Relaxed structures from a DFT study of these cases:
- solid Rh(C15H21Si) (C15H21Si has SMILES CC1=C(C)C(C[Si](C)(C)c2ccc[cH-]2)=C1C); molecular crystal, 4 formula units per primitive cell, hypothetical packing copied from the Co analogue
- gaseous Rh(C15H21Si) (C15H21Si has SMILES CC1=C(C)C(C[Si](C)(C)c2ccc[cH-]2)=C1C); 4 formula units per primitive cell, hypothetical packing copied from the Co analogue

They can include metastable forms, forms that only their symmetry keeps from distorting, and reference structures, such as a clean host or a free molecule. Many lattices were held, and may come from another functional.

The crystal (Rh(C15H21Si)), relaxed in rev-vdW-DF2 with the lattice free:
{"group": "P-1", "cell": {"a": 8.155, "b": 8.918, "c": 20.443, "alpha": 86.68, "beta": 85.69, "gamma": 79.17}, "sites": [["C", "2i", 0.0044, 0.7562, 0.9274], ["C", "2i", 0.0142, 0.0829, 0.6464], ["C", "2i", 0.0458, 0.9994, 0.5876], ["C", "2i", 0.0496, 0.7396, 0.059], ["C", "2i", 0.084, 0.0874, 0.415], ["C", "2i", 0.088, 0.7684, 0.9877], ["C", "2i", 0.0956, 0.6455, 0.7224], ["C", "2i", 0.1203, 0.8433, 0.8898], ["C", "2i", 0.1376, 0.9496, 0.3187], ["C", "2i", 0.1391, 0.6823, 0.2333], ["C", "2i", 0.1512, 0.297, 0.0866], ["C", "2i", 0.154, 0.8894, 0.8184], ["C", "2i", 0.1953, 0.0579, 0.3575], ["C", "2i", 0.1963, 0.4732, 0.4088], ["C", "2i", 0.2029, 0.855, 0.9506], ["C", "2i", 0.2809, 0.4357, 0.8512], ["C", "2i", 0.2885, 0.5978, 0.4192], ["C", "2i", 0.2944, 0.6347, 0.5502], ["C", "2i", 0.3293, 0.9413, 0.97], ["C", "2i", 0.3311, 0.6628, 0.4787], ["C", "2i", 0.3588, 0.9178, 0.1864], ["C", "2i", 0.361, 0.5571, 0.8217], ["C", "2i", 0.362, 0.3757, 0.9095], ["C", "2i", 0.4089, 0.6761, 0.3793], ["C", "2i", 0.4099, 0.1832, 0.5451], ["C", "2i", 0.4202, 0.7831, 0.7069], ["C", "2i", 0.452, 0.7396, 0.4395], ["C", "2i", 0.457, 0.6992, 0.3071], ["C", "2i", 0.4953, 0.4566, 0.9166], ["C", "2i", 0.4956, 0.5665, 0.8625], ["H", "2i", 0.0046, 0.3845, 0.2429], ["H", "2i", 0.0092, 0.362, 0.9321], ["H", "2i", 0.0355, 0.7477, 0.2058], ["H", "2i", 0.0366, 0.1617, 0.9195], ["H", "2i", 0.0372, 0.7317, 0.6863], ["H", "2i", 0.039, 0.9501, 0.7962], ["H", "2i", 0.084, 0.6222, 0.2754], ["H", "2i", 0.0859, 0.4781, 0.4438], ["H", "2i", 0.0895, 0.1621, 0.6616], ["H", "2i", 0.0917, 0.1659, 0.4529], ["H", "2i", 0.1435, 0.3359, 0.1372], ["H", "2i", 0.1503, 0.9985, 0.5512], ["H", "2i", 0.1534, 0.4782, 0.3588], ["H", "2i", 0.1539, 0.5418, 0.6963], ["H", "2i", 0.1644, 0.721, 0.0858], ["H", "2i", 0.1675, 0.6096, 0.5604], ["H", "2i", 0.1737, 0.3987, 0.8327], ["H", "2i", 0.1737, 0.3925, 0.0525], ["H", "2i", 0.213, 0.596, 0.201], ["H", "2i", 0.2409, 0.9716, 0.8156], ["H", "2i", 0.2557, 0.9783, 0.1573], ["H", "2i", 0.262, 0.2043, 0.0814], ["H", "2i", 0.2684, 0.0547, 0.9876], ["H", "2i", 0.2772, 0.36, 0.4165], ["H", "2i", 0.2909, 0.2663, 0.5423], ["H", "2i", 0.3008, 0.7357, 0.5778], ["H", "2i", 0.307, 0.1072, 0.3456], ["H", "2i", 0.3306, 0.2825, 0.9418], ["H", "2i", 0.3675, 0.8853, 0.677], ["H", "2i", 0.3838, 0.5373, 0.5703], ["H", "2i", 0.3891, 0.0948, 0.5833], ["H", "2i", 0.4001, 0.8797, 0.0103], ["H", "2i", 0.4177, 0.5641, 0.0445], ["H", "2i", 0.419, 0.9594, 0.9285], ["H", "2i", 0.4197, 0.3523, 0.1455], ["H", "2i", 0.4297, 0.003, 0.2009], ["H", "2i", 0.4363, 0.1279, 0.4977], ["H", "2i", 0.4404, 0.2344, 0.6978], ["H", "2i", 0.443, 0.8371, 0.1545], ["H", "2i", 0.4769, 0.6918, 0.6736], ["H", "2i", 0.4787, 0.1886, 0.2658], ["H", "2i", 0.4926, 0.4098, 0.7167], ["Rh", "2i", 0.2093, 0.8366, 0.4122], ["Rh", "2i", 0.2499, 0.6306, 0.9174], ["Si", "2i", 0.2564, 0.7186, 0.7662], ["Si", "2i", 0.2738, 0.8136, 0.2603]]}

A free molecule (15 C, 21 H, 1 Rh and 1 Si atoms), relaxed in rev-vdW-DF2:
38
pbc="F F F"
H -1.818 -3.868 1.666
H -2.191 -2.422 2.638
H -0.604 -3.209 2.791
H -3.435 -1.41 -0.762
H -2.893 0.284 -0.744
H -3.389 -0.505 0.772
H 1.94 -3.092 1.266
H 2.468 -2.309 -0.242
H 1.502 -3.804 -0.307
H 1.839 2.066 -3.586
H 2.921 1.708 -2.22
H 2.128 3.296 -2.327
H -0.891 3.597 -1.773
H -1.903 2.186 -1.391
H -1.26 2.397 -3.036
H -0.316 -0.451 -2.81
H 1.311 -0.702 -2.171
H -0.398 1.667 3.517
H 2.08 0.592 3.276
H -1.18 2.524 1.081
H 2.832 0.794 0.688
C -1.393 -2.932 2.076
C -2.863 -0.661 -0.182
C 1.637 -2.851 0.236
C 1.987 2.217 -2.505
C -1.026 2.521 -1.966
C 0.312 -0.306 -1.91
C 0.176 1.58 2.598
C 1.481 1.008 2.47
C -0.224 2.055 1.31
C 1.885 1.14 1.101
C -0.857 -2.061 0.997
C -1.467 -1.12 0.048
C 0.388 -2.043 0.221
C -0.213 -1.09 -0.731
C 0.824 1.775 0.35
Si 0.529 1.569 -1.507
Rh 0.084 -0.14 1.069
